Relaxed structures from a DFT study of these cases:
- MoCl5 adsorbed on a full inhibitor layer of butylphosphonic acid (bound by BuPO3H2 + OH* → PC4H10O3* + H2O; 3.3 per nm²) on amorphous HfO2 with 6.7 OH per nm²
- the reaction O-H* + MoCl5 → O-MoCl4* + HCl at a full inhibitor layer of butylphosphonic acid (bound by BuPO3H2 + OH* → PC4H10O3* + H2O; 3.3 per nm²) on amorphous HfO2 with 6.7 OH per nm²
- the reaction [C4H10O3P]H* + MoCl5 → [C4H10O3P]MoCl4* + HCl at a full inhibitor layer of butylphosphonic acid (bound by BuPO3H2 + OH* → PC4H10O3* + H2O; 3.3 per nm²) on amorphous HfO2 with 6.7 OH per nm²
- the reaction MoCl5 → MoCl4* + Cl* at a full inhibitor layer of butylphosphonic acid (bound by BuPO3H2 + OH* → PC4H10O3* + H2O; 3.3 per nm²) on amorphous HfO2 with 6.7 OH per nm²
- MoCl5 adsorbed on a full inhibitor layer of butylphosphonic acid (bound by BuPO3H2 + OH* → PC4H10O3* + H2O; 3.3 per nm²), less one molecule per cell, on amorphous HfO2 with 6.7 OH per nm²
- the reaction O-H* + MoCl5 → O-MoCl4* + HCl at a full inhibitor layer of butylphosphonic acid (bound by BuPO3H2 + OH* → PC4H10O3* + H2O; 3.3 per nm²), less one molecule per cell, on amorphous HfO2 with 6.7 OH per nm²
- the reaction [C4H9O3P]H* + MoCl5 → [C4H9O3P]MoCl4* + HCl at a full inhibitor layer of butylphosphonic acid (bound by BuPO3H2 + OH* → PC4H10O3* + H2O; 3.3 per nm²), less one molecule per cell, on amorphous HfO2 with 6.7 OH per nm²

They can include metastable forms and reference structures, such as a clean host or a free molecule. Learned potentials proposed many of the starting structures, and made any amorphous part.

A slab (C16Cl5H50Hf28MoO71P4, net moment 1 μB), relaxed in r2SCAN+rVV10 with the first 49 atoms held:
175
Lattice="11.0452 0 0 -0.3012 10.8186 0 0 0 32.5" pbc="T T F"
H 3.936 6.808 6
O 4.147 7.473 6.655
H 0.503 1.544 7.021
H 2.618 3.776 7.005
O 1.034 0.885 7.479
O 1.971 3.436 7.627
H 6.892 8.544 7.691
O 1.544 9.102 7.869
O 9.528 8.735 8.066
Hf 3.057 7.979 8.209
H 4.377 10.627 8.22
O 2.018 6.307 8.3
O 4.565 9.685 8.312
O 6.901 8.257 8.61
Hf -0.088 9.996 8.559
O 10.165 4.413 8.75
Hf 2.333 1.742 8.914
O 4.261 1.958 8.916
Hf 1.026 4.792 8.981
H 6.879 6.044 8.958
O 9.872 0.572 9.287
O 6.962 5.309 9.578
O 7.571 2.533 9.751
Hf 8.725 8.243 9.782
O 1.72 0.124 9.932
Hf 5.617 9.168 10.042
O 1.548 3.061 10.13
Hf 8.717 4.309 10.109
O 3.958 7.954 10.117
Hf 5.618 2.347 10.356
O 9.403 6.454 10.389
O 10.53 9.066 10.431
O 5.564 0.263 10.567
Hf 8.797 1.012 10.78
O 7.66 9.826 10.836
O 0.983 5.385 10.872
O 5.046 4.194 10.951
O 6.887 7.56 10.973
O 9.74 2.813 11.216
Hf 6.206 5.764 11.69
O 1.466 8.172 11.661
Hf 0.733 10.249 11.7
Hf -0.152 6.857 11.828
Hf 0.517 3.438 11.92
O 7.726 4.499 11.956
O 4.279 2.079 12.061
O 6.846 1.814 12.203
Hf 3.387 7.977 12.179
O 5.192 9.052 12.168
O 9.951 0.151 12.259
O 0.982 1.453 12.301
O 4.209 6.098 12.359
O 2.816 10.145 12.564
Hf 5.167 0.306 12.663
O 10.353 5.025 12.664
Hf 7.392 8.687 12.74
Hf 4.015 4.01 12.768
O 9.408 8.078 12.768
O 2.129 3.756 13.166
O 6.761 6.867 13.424
O 6.703 10.453 13.494
Hf 7.464 3.106 13.637
O 0.444 9.868 13.685
Hf 10.828 1.051 13.948
O 0.382 6.871 13.937
O 5.636 4.102 13.963
O 8.887 1.754 14.198
O -0.002 3.113 14.21
O 3.1 8.042 14.234
O 4.411 0.249 14.545
O 8.205 4.855 14.561
Hf 10.215 5.057 14.709
Hf 10.179 8.552 14.718
Hf 2.257 10.084 14.707
O 7.961 8.741 14.821
O 1.649 1.111 14.989
O 3.262 5.129 14.961
H 4.747 7.038 14.986
Hf 7.956 0.15 15.126
O 6.602 1.816 15.111
Hf 1.87 3.302 15.242
Hf 7.419 6.671 15.373
Hf 1.919 6.815 15.371
O 9.678 10.508 15.383
O 3.812 2.737 15.583
O 5.304 6.618 15.66
O 9.507 6.817 15.711
O 0.909 5.078 15.783
O 0.961 8.617 15.786
Hf 4.937 4.519 16.002
Hf 5.02 1.216 16.249
O 9.65 3.963 16.595
O 6.289 10.563 16.631
H 10.152 0.81 16.73
O 6.828 5.18 16.747
O 3.215 10.131 16.666
O 0.817 2.724 17.019
H 7.45 4.474 16.971
H 6.263 9.67 17.011
O 9.641 1.508 17.201
O 5.742 2.928 17.276
O 7.318 7.857 17.315
P 10.394 2.918 17.396
H 9.61 6.821 17.421
O 2.488 6.952 17.38
O 3.705 4.73 17.699
O 4.303 0.953 18.246
H 5.442 3.008 18.19
P 3.33 10.403 18.181
P 3.194 6.009 18.339
O 9.449 7.003 18.388
H 9.008 9.983 18.415
H 1.51 0.412 18.563
P 8.11 7.801 18.602
H 1.238 9.47 18.654
O 4.455 6.851 18.812
H 4.273 8.433 18.809
O 4.317 9.421 18.87
C 1.753 10.379 18.986
H 6.644 10.49 18.969
C 10.234 3.199 19.147
C 8.514 9.427 19.221
H 9.162 3.201 19.371
H 10.576 4.214 19.358
H 5.057 6.338 19.404
H 1.333 5.097 19.45
H 10.645 1.152 19.62
H 0.997 2.205 19.736
C 2.212 5.657 19.779
O 7.35 7.11 19.768
C 7.3 10.176 19.781
H 8.496 1.292 19.942
C 10.975 2.136 19.965
H 1.08 7.484 20.014
H 9.261 9.27 20.008
H 2.817 4.982 20.395
H 6.712 9.507 20.41
H 6.075 1.569 20.507
Cl 5.777 4.741 20.548
C 1.86 10.451 20.516
C 7.996 0.576 20.597
C 1.846 6.926 20.563
H 2.736 7.558 20.621
H 4.108 0.521 20.715
H 2.819 1.69 20.689
H 2.207 9.487 20.882
H 0.852 10.584 20.92
C 3.094 0.703 21.073
C 6.797 1.238 21.257
H 8.723 0.278 21.36
Cl 8.972 5.192 21.411
C 10.773 2.239 21.479
H 0.503 4.24 21.619
Mo 7.071 6.489 21.615
H 9.725 2.466 21.691
H 7.091 2.115 21.837
Cl 5.162 7.839 21.791
H 6.29 0.539 21.928
H 10.967 1.261 21.931
H 0.397 6.154 21.956
C 1.372 6.643 21.987
H 1.674 3.004 22.055
C 0.621 3.284 22.12
Cl 8.375 8.212 22.439
H 0.544 8.6 22.436
H 2.07 5.94 22.455
C 3.112 0.703 22.595
C 1.262 7.89 22.85
H 2.227 8.392 22.944
H 2.11 0.826 23.013
H 3.738 1.51 22.979
H 3.215 10.581 22.976
H 0.376 3.439 23.172
Cl 6.627 5.583 23.638
H 0.921 7.63 23.853

A slab (C16Cl4H49Hf28MoO71P4, net moment 1 μB), relaxed in r2SCAN+rVV10 with the first 49 atoms held:
173
Lattice="11.0452 0 0 -0.3012 10.8186 0 0 0 32.5" pbc="T T F"
H 3.936 6.808 6
O 4.147 7.473 6.655
H 0.503 1.544 7.021
H 2.618 3.776 7.005
O 1.034 0.885 7.479
O 1.971 3.436 7.627
H 6.892 8.544 7.691
O 1.544 9.102 7.869
O 9.528 8.735 8.066
Hf 3.057 7.979 8.209
H 4.377 10.627 8.22
O 2.018 6.307 8.3
O 4.565 9.685 8.312
O 6.901 8.257 8.61
Hf -0.088 9.996 8.559
O 10.165 4.413 8.75
Hf 2.333 1.742 8.914
O 4.261 1.958 8.916
Hf 1.026 4.792 8.981
H 6.879 6.044 8.958
O 9.872 0.572 9.287
O 6.962 5.309 9.578
O 7.571 2.533 9.751
Hf 8.725 8.243 9.782
O 1.72 0.124 9.932
Hf 5.617 9.168 10.042
O 1.548 3.061 10.13
Hf 8.717 4.309 10.109
O 3.958 7.954 10.117
Hf 5.618 2.347 10.356
O 9.403 6.454 10.389
O 10.53 9.066 10.431
O 5.564 0.263 10.567
Hf 8.797 1.012 10.78
O 7.66 9.826 10.836
O 0.983 5.385 10.872
O 5.046 4.194 10.951
O 6.887 7.56 10.973
O 9.74 2.813 11.216
Hf 6.206 5.764 11.69
O 1.466 8.172 11.661
Hf 0.733 10.249 11.7
Hf -0.152 6.857 11.828
Hf 0.517 3.438 11.92
O 7.726 4.499 11.956
O 4.279 2.079 12.061
O 6.846 1.814 12.203
Hf 3.387 7.977 12.179
O 5.192 9.052 12.168
O 9.943 0.149 12.264
O 0.977 1.45 12.301
O 4.204 6.095 12.367
O 10.349 5.024 12.641
O 2.816 10.145 12.569
Hf 5.148 0.301 12.67
Hf 7.39 8.697 12.734
Hf 4.016 4.009 12.763
O 9.405 8.077 12.764
O 2.132 3.759 13.181
O 6.74 6.877 13.408
O 6.69 10.452 13.496
Hf 7.44 3.092 13.649
O 0.442 9.875 13.693
O 0.375 6.87 13.937
Hf 10.817 1.053 13.95
O 5.616 4.084 13.973
O 8.876 1.754 14.216
O -0.008 3.115 14.193
O 3.086 8.038 14.244
O 8.203 4.875 14.504
O 4.405 0.245 14.558
Hf 10.214 5.06 14.673
Hf 10.179 8.559 14.71
Hf 2.252 10.087 14.738
O 7.964 8.737 14.808
O 1.626 1.122 15.002
O 3.251 5.11 15.027
H 4.748 7.008 14.991
Hf 7.932 0.151 15.131
O 6.581 1.803 15.128
Hf 1.858 3.307 15.256
Hf 7.41 6.649 15.33
Hf 1.92 6.808 15.404
O 9.664 10.518 15.399
O 3.777 2.729 15.687
O 5.317 6.594 15.658
O 9.509 6.811 15.708
O 0.881 5.078 15.782
O 0.95 8.616 15.799
Hf 4.94 4.498 16.051
Hf 4.984 1.179 16.306
O 9.591 3.925 16.491
H 10.114 0.818 16.728
O 6.873 5.138 16.706
O 3.186 10.233 16.699
O 6.301 10.557 16.677
H 7.516 4.434 16.871
H 6.248 9.645 17.005
O 0.768 2.769 17.063
H 9.667 6.861 17.241
O 9.63 1.5 17.257
O 5.761 2.887 17.31
O 7.338 7.84 17.255
P 10.33 2.941 17.367
O 2.497 6.917 17.388
O 3.918 4.857 17.814
H 5.352 2.941 18.182
O 9.55 7.05 18.244
O 4.294 0.972 18.309
P 3.207 10.458 18.259
H 1.446 0.781 18.398
P 3.351 6.151 18.396
H 0.952 9.841 18.421
H 8.753 10.001 18.425
P 8.171 7.729 18.5
C 1.526 10.675 18.843
O 4.533 7.028 18.873
H 4.288 8.05 18.892
O 3.888 9.374 19.037
H 8.912 3.446 19.135
C 10.005 3.379 19.067
H 10.388 4.393 19.218
C 8.427 9.337 19.235
H 6.328 9.913 19.231
H 1.543 5.1 19.544
O 7.431 6.83 19.561
H 7.958 1.145 19.75
H 10.234 1.373 19.759
C 2.389 5.722 19.848
H 9.26 9.253 19.939
C 7.174 9.878 19.922
H 0.592 2.382 20.041
C 10.545 2.371 20.074
Cl 6.43 4.29 20.245
H 1.033 7.361 20.241
H 3.053 5.084 20.443
C 1.438 10.693 20.374
C 7.692 0.431 20.538
H 2.713 7.742 20.534
H 5.648 1.108 20.569
H 2.511 1.888 20.55
H 0.697 0.041 20.668
C 1.962 6.955 20.657
H 6.881 9.191 20.72
H 1.711 9.708 20.753
H 3.677 0.637 20.87
C 2.636 0.916 21.04
H 8.547 0.38 21.221
C 6.455 0.916 21.278
Mo 7.061 6.171 21.321
C 10.076 2.631 21.502
H 8.988 2.755 21.511
H 10.549 4.74 21.515
H 6.649 1.835 21.833
Cl 9.052 7.149 21.871
H 6.104 0.162 21.99
Cl 5.323 7.325 21.975
H 10.286 1.749 22.115
C 10.746 3.848 22.112
H 0.785 3.711 22.151
C 1.796 6.679 22.15
H 0.941 6.026 22.321
C 2.388 1.044 22.536
H 2.673 6.127 22.508
H 0.758 8.523 22.646
H 1.358 1.34 22.747
H 2.504 8.604 22.853
H 2.566 0.096 23.047
H 3.048 1.791 22.984
C 1.633 7.952 22.967
H 10.392 4.05 23.125
Cl 7.38 4.87 23.179
H 1.515 7.733 24.03

A slab (C12Cl5H41Hf28MoO69P3, net moment 1 μB), relaxed in r2SCAN+rVV10 with the first 49 atoms held:
159
Lattice="11.0452 0 0 -0.3012 10.8186 0 0 0 30" pbc="T T F"
H 3.936 6.808 6
O 4.147 7.473 6.655
H 0.503 1.544 7.021
H 2.618 3.776 7.005
O 1.034 0.885 7.479
O 1.971 3.436 7.627
H 6.892 8.544 7.691
O 1.544 9.102 7.87
O 9.528 8.735 8.066
Hf 3.057 7.979 8.209
H 4.377 10.627 8.22
O 2.018 6.307 8.3
O 4.565 9.685 8.312
O 6.901 8.257 8.61
Hf -0.088 9.996 8.559
O 10.165 4.413 8.75
Hf 2.333 1.742 8.914
O 4.261 1.958 8.916
Hf 1.026 4.792 8.981
H 6.879 6.044 8.958
O 9.872 0.572 9.287
O 6.962 5.309 9.578
O 7.571 2.533 9.751
Hf 8.725 8.243 9.782
O 1.72 0.124 9.932
Hf 5.617 9.168 10.042
O 1.548 3.061 10.13
Hf 8.717 4.309 10.109
O 3.958 7.954 10.117
Hf 5.618 2.347 10.356
O 9.403 6.454 10.389
O 10.53 9.066 10.431
O 5.564 0.263 10.567
Hf 8.797 1.012 10.78
O 7.66 9.826 10.836
O 0.983 5.385 10.872
O 5.046 4.194 10.951
O 6.887 7.56 10.973
O 9.74 2.813 11.216
Hf 6.206 5.764 11.69
O 1.466 8.172 11.661
Hf 0.733 10.249 11.7
Hf -0.152 6.857 11.828
Hf 0.517 3.438 11.92
O 7.726 4.499 11.956
O 4.279 2.079 12.061
O 6.846 1.814 12.203
Hf 3.387 7.977 12.179
O 5.192 9.052 12.168
O 9.947 0.159 12.262
O 0.987 1.454 12.309
O 4.201 6.098 12.36
O 2.816 10.145 12.567
Hf 5.162 0.304 12.668
O 10.356 5.028 12.654
Hf 7.393 8.705 12.741
Hf 4.025 4.002 12.769
O 9.401 8.09 12.773
O 2.129 3.804 13.173
O 6.774 6.871 13.398
O 6.69 10.46 13.517
Hf 7.455 3.1 13.637
O 0.437 9.875 13.686
O 5.66 4.162 13.928
O 0.387 6.875 13.93
Hf 10.818 1.047 13.957
O 8.873 1.748 14.22
O -0.002 3.106 14.194
O 3.102 8.043 14.236
O 8.228 4.838 14.517
O 4.408 0.217 14.564
Hf 10.228 5.078 14.698
Hf 10.167 8.557 14.73
Hf 2.253 10.057 14.711
O 7.937 8.749 14.847
O 1.657 1.101 15.005
O 3.273 5.165 15.042
H 4.783 7.071 15.009
O 6.558 1.838 15.109
Hf 7.927 0.173 15.16
Hf 1.866 3.294 15.226
Hf 7.456 6.636 15.302
Hf 1.923 6.803 15.372
O 9.657 10.521 15.395
O 3.841 2.781 15.479
O 5.357 6.641 15.661
O 9.49 6.826 15.654
O 0.911 5.066 15.768
O 0.962 8.627 15.775
Hf 4.966 4.527 16.005
Hf 4.943 1.213 16.259
O 9.638 3.992 16.584
O 6.896 5.142 16.683
O 3.234 10.083 16.731
O 6.279 10.669 16.733
H 10.105 0.842 16.819
H 7.557 4.454 16.854
O 0.799 2.731 16.994
O 9.594 1.57 17.234
H 6.26 9.798 17.154
O 5.668 2.912 17.304
H 0.959 0.006 17.381
P 10.39 2.959 17.391
O 2.487 6.958 17.355
O 7.136 7.818 17.36
O 4.116 5.069 17.822
H 6.362 7.441 17.827
H 9.778 9.305 17.779
O 3.685 1.291 18.004
H 7.872 7.797 17.986
P 2.847 10.683 18.119
H 5.305 2.968 18.197
P 3.448 6.327 18.347
H 1.012 8.457 18.31
C 1.077 10.604 18.368
O 4.611 7.361 18.642
H 8.753 5.516 18.652
C 10.088 9.142 18.822
H 4.289 8.258 18.899
C 0.567 9.26 18.896
H 1.121 0.615 19.03
H 8.13 3.079 19.014
C 10.293 3.309 19.139
H 9.824 8.104 19.07
O 3.592 9.901 19.244
H -0.095 4.163 19.332
H 6.418 4.958 19.341
H 9.872 0.317 19.515
C 8.867 3.605 19.631
C 8.556 5.098 19.647
H 1.819 5.229 19.584
H 10.739 2.453 19.653
H 8.258 9.985 19.656
C 9.34 10.095 19.745
C 2.609 5.935 19.862
H 0.891 9.139 19.934
C 7.121 5.375 20.067
Cl 5.92 1.227 20.154
H 6.914 6.443 20.154
H 2.125 6.846 20.228
H 9.252 5.592 20.336
H 4.043 4.456 20.509
H 8.744 3.204 20.641
H 9.606 9.91 20.789
C 3.532 5.332 20.922
Cl 5.938 8.935 20.946
H 6.905 4.924 21.039
Cl 2.798 1.257 21.122
H 4.306 6.062 21.183
Mo 4.214 10.496 21.169
H 2 4.192 21.904
Cl 2.773 8.86 21.962
C 2.772 4.921 22.176
H 2.253 5.794 22.586
H 4.213 3.443 22.827
C 3.699 4.321 23.224
Cl 5.133 0.238 23.264
H 4.455 5.046 23.533
H 3.149 4.011 24.113

A slab (C12Cl5H41Hf28MoO69P3, net moment 1 μB), relaxed in r2SCAN+rVV10 with the first 49 atoms held:
159
Lattice="11.0452 0 0 -0.3012 10.8186 0 0 0 30" pbc="T T F"
H 3.936 6.808 6
O 4.147 7.473 6.655
H 0.503 1.544 7.021
H 2.618 3.776 7.005
O 1.034 0.885 7.479
O 1.971 3.436 7.627
H 6.892 8.544 7.691
O 1.544 9.102 7.87
O 9.528 8.735 8.066
Hf 3.057 7.979 8.209
H 4.377 10.627 8.22
O 2.018 6.307 8.3
O 4.565 9.685 8.312
O 6.901 8.257 8.61
Hf -0.088 9.996 8.559
O 10.165 4.413 8.75
Hf 2.333 1.742 8.914
O 4.261 1.958 8.916
Hf 1.026 4.792 8.981
H 6.879 6.044 8.958
O 9.872 0.572 9.287
O 6.962 5.309 9.578
O 7.571 2.533 9.751
Hf 8.725 8.243 9.782
O 1.72 0.124 9.932
Hf 5.617 9.168 10.042
O 1.548 3.061 10.13
Hf 8.717 4.309 10.109
O 3.958 7.954 10.117
Hf 5.618 2.347 10.356
O 9.403 6.454 10.389
O 10.53 9.066 10.431
O 5.564 0.263 10.567
Hf 8.797 1.012 10.78
O 7.66 9.826 10.836
O 0.983 5.385 10.872
O 5.046 4.194 10.951
O 6.887 7.56 10.973
O 9.74 2.813 11.216
Hf 6.206 5.764 11.69
O 1.466 8.172 11.661
Hf 0.733 10.249 11.7
Hf -0.152 6.857 11.828
Hf 0.517 3.438 11.92
O 7.726 4.499 11.956
O 4.279 2.079 12.061
O 6.846 1.814 12.203
Hf 3.387 7.977 12.179
O 5.192 9.052 12.168
O 9.979 0.161 12.243
O 0.983 1.45 12.311
O 4.206 6.096 12.372
O 2.821 10.148 12.572
Hf 5.161 0.306 12.674
O 10.358 5.023 12.655
Hf 7.388 8.693 12.743
Hf 4.018 4.009 12.765
O 9.401 8.095 12.761
O 2.133 3.737 13.177
O 6.762 6.861 13.4
O 6.699 10.456 13.503
Hf 7.449 3.088 13.65
O 0.452 9.872 13.688
O 0.385 6.873 13.928
Hf 10.827 1.048 13.97
O 5.617 4.062 13.969
O 8.879 1.736 14.195
O -0.007 3.11 14.217
O 3.102 8.04 14.233
O 8.209 4.832 14.518
O 4.409 0.256 14.567
Hf 10.217 5.077 14.698
Hf 10.175 8.536 14.723
Hf 2.257 10.078 14.718
O 7.94 8.736 14.835
H 4.752 6.956 14.938
O 1.633 1.109 15.019
O 3.259 5.069 15.02
Hf 7.948 0.151 15.146
O 6.588 1.809 15.143
Hf 1.864 3.313 15.26
Hf 7.427 6.629 15.317
Hf 1.944 6.806 15.394
O 9.672 10.494 15.372
O 5.317 6.549 15.61
O 9.47 6.818 15.65
O 3.767 2.713 15.751
O 0.897 5.089 15.788
O 0.964 8.61 15.791
Hf 4.955 4.473 16.064
Hf 5.01 1.169 16.319
O 9.608 3.972 16.563
O 6.889 5.137 16.708
O 3.214 10.176 16.703
O 6.31 10.564 16.689
H 10.17 0.795 16.753
H 7.556 4.452 16.868
H 6.276 9.633 16.973
O 9.623 1.514 17.14
O 0.781 2.783 17.064
O 6.926 7.849 17.241
O 5.769 2.87 17.337
O 2.648 6.984 17.296
P 10.341 2.934 17.378
H 6.138 7.512 17.763
O 4.106 5.006 17.854
H 7.588 8.164 17.877
H 1.374 0.88 17.952
H 5.406 2.954 18.227
H 0.813 9.972 18.229
P 3.064 10.521 18.215
O 4.266 0.937 18.331
P 3.593 6.372 18.343
C 1.66 0.035 18.585
O 4.745 7.33 18.65
Cl 10.636 7.329 18.632
H 8.017 2.481 18.779
H 4.117 8.584 18.906
H 8.121 4.209 19.022
C 10.028 3.201 19.116
O 3.5 9.398 19.169
C 8.517 3.251 19.376
H 10.53 4.117 19.438
Cl 8.531 9.586 19.391
H 1.804 5.382 19.453
H 10.484 2.367 19.657
C 2.588 6.067 19.796
H 1.816 2.428 19.898
H 2.093 7.011 20.044
C 1.366 0.325 20.058
H 0.278 0.392 20.175
H 6.194 2.154 20.432
Mo 9.43 7.694 20.471
H 3.099 1.484 20.611
C 2.012 1.601 20.592
H 6.159 3.913 20.593
Cl 7.456 6.718 20.642
H 4.013 4.723 20.72
H 1.382 10.294 20.671
C 8.128 3.048 20.834
C 6.613 2.999 20.987
C 3.312 5.509 21.022
H 8.568 2.112 21.198
H 4.724 7.125 21.18
H 8.549 3.85 21.45
Cl 10.549 5.979 21.541
H 2.571 5.023 21.665
C 4.033 6.583 21.83
C 1.5 1.946 21.984
H 0.424 2.143 21.973
H 6.308 2.897 22.03
Cl 10.044 9.066 22.141
H 3.296 7.321 22.167
H 1.997 2.829 22.388
H 1.675 1.12 22.679
H 5.531 5.286 22.714
C 4.774 6.009 23.029
H 5.277 6.79 23.601
H 4.088 5.491 23.704

A slab (C12Cl5H41Hf28MoO69P3, net moment 1 μB), relaxed in r2SCAN+rVV10 with the first 49 atoms held:
159
Lattice="11.0452 0 0 -0.3012 10.8186 0 0 0 30" pbc="T T F"
H 3.936 6.808 6
O 4.147 7.473 6.655
H 0.503 1.544 7.021
H 2.618 3.776 7.005
O 1.034 0.885 7.479
O 1.971 3.436 7.627
H 6.892 8.544 7.691
O 1.544 9.102 7.87
O 9.528 8.735 8.066
Hf 3.057 7.979 8.209
H 4.377 10.627 8.22
O 2.018 6.307 8.3
O 4.565 9.685 8.312
O 6.901 8.257 8.61
Hf -0.088 9.996 8.559
O 10.165 4.413 8.75
Hf 2.333 1.742 8.914
O 4.261 1.958 8.916
Hf 1.026 4.792 8.981
H 6.879 6.044 8.958
O 9.872 0.572 9.287
O 6.962 5.309 9.578
O 7.571 2.533 9.751
Hf 8.725 8.243 9.782
O 1.72 0.124 9.932
Hf 5.617 9.168 10.042
O 1.548 3.061 10.13
Hf 8.717 4.309 10.109
O 3.958 7.954 10.117
Hf 5.618 2.347 10.356
O 9.403 6.454 10.389
O 10.53 9.066 10.431
O 5.564 0.263 10.567
Hf 8.797 1.012 10.78
O 7.66 9.826 10.836
O 0.983 5.385 10.872
O 5.046 4.194 10.951
O 6.887 7.56 10.973
O 9.74 2.813 11.216
Hf 6.206 5.764 11.69
O 1.466 8.172 11.661
Hf 0.733 10.249 11.7
Hf -0.152 6.857 11.828
Hf 0.517 3.438 11.92
O 7.726 4.499 11.956
O 4.279 2.079 12.061
O 6.846 1.814 12.203
Hf 3.387 7.977 12.179
O 5.192 9.052 12.168
O 9.98 0.159 12.225
O 0.997 1.466 12.316
O 4.198 6.094 12.362
O 10.352 5.028 12.649
O 2.833 10.149 12.573
Hf 5.162 0.303 12.68
Hf 7.389 8.709 12.74
Hf 4.024 4.009 12.766
O 9.39 8.088 12.789
O 2.136 3.791 13.203
O 6.75 6.856 13.366
O 6.7 10.45 13.535
Hf 7.443 3.073 13.641
O 0.464 9.87 13.684
O 0.403 6.87 13.927
Hf 10.814 1.047 13.954
O 5.628 4.128 13.974
O 8.863 1.734 14.178
O -0.013 3.113 14.215
O 3.11 8.053 14.25
O 8.215 4.817 14.509
O 4.408 0.264 14.574
Hf 10.24 5.076 14.687
Hf 10.183 8.536 14.75
Hf 2.253 10.085 14.72
O 7.874 8.675 14.885
O 1.627 1.126 15.034
O 6.559 1.817 15.096
O 3.29 5.161 15.071
H 4.816 7.136 15.116
Hf 7.946 0.161 15.186
Hf 7.472 6.607 15.211
O 9.628 10.464 15.247
Hf 1.853 3.305 15.259
Hf 1.94 6.821 15.409
O 9.481 6.794 15.623
O 3.784 2.78 15.697
O 5.413 6.657 15.715
O 0.906 5.081 15.775
O 0.967 8.632 15.791
Hf 4.959 4.548 16.056
Hf 4.985 1.218 16.303
O 9.581 4.002 16.582
O 3.193 10.211 16.713
O 6.979 5.255 16.796
O 6.319 10.706 16.774
H 7.665 4.573 16.914
O 9.596 1.556 16.957
O 0.758 2.818 17.085
H 10.109 0.765 17.187
O 5.776 2.944 17.286
P 10.313 2.948 17.37
O 2.558 6.968 17.358
H 6.438 10.188 17.583
H 1.285 0.902 17.923
O 4.125 5.047 17.856
H 7.015 6.348 17.976
Cl 9.13 9.333 18.004
H 5.479 3.022 18.2
H 0.795 9.982 18.229
P 3.013 10.602 18.209
O 4.205 1.031 18.299
P 3.434 6.301 18.423
O 6.867 7.229 18.439
C 1.601 0.076 18.566
H 5.817 7.288 18.636
H 7.983 2.238 18.835
O 4.477 7.305 18.931
H 8.028 3.988 18.963
Cl 9.631 6.409 19.039
H 3.94 8.646 19.035
C 9.962 3.051 19.121
O 3.436 9.529 19.219
C 8.452 3.067 19.375
H 1.525 5.289 19.367
H 10.452 3.931 19.546
H 10.418 2.172 19.584
H 1.722 2.47 19.844
C 2.414 5.767 19.794
Mo 8.19 8.047 19.783
Cl 6.591 9.745 19.891
C 1.307 0.365 20.04
H 0.219 0.4 20.166
H 1.493 7.673 20.249
H 2.982 4.985 20.312
H 6.104 2.132 20.513
H 3.02 1.558 20.573
C 1.93 1.66 20.554
H 6.134 3.904 20.599
H 1.345 10.343 20.652
C 8.076 2.975 20.847
C 2.046 6.884 20.77
C 6.561 2.988 21.02
H 2.969 7.344 21.137
H 8.491 2.055 21.274
Cl 9.557 8.971 21.333
H 8.524 3.813 21.393
Cl 7.207 6.735 21.382
H 0.209 6.144 21.619
C 1.42 2.027 21.94
H 0.341 2.202 21.931
C 1.227 6.378 21.954
H 6.273 2.944 22.071
H 1.901 2.931 22.317
H 1.657 5.438 22.315
H 1.617 1.224 22.654
H 0.848 8.362 22.745
C 1.192 7.386 23.095
H 2.189 7.521 23.519
H 0.524 7.067 23.896
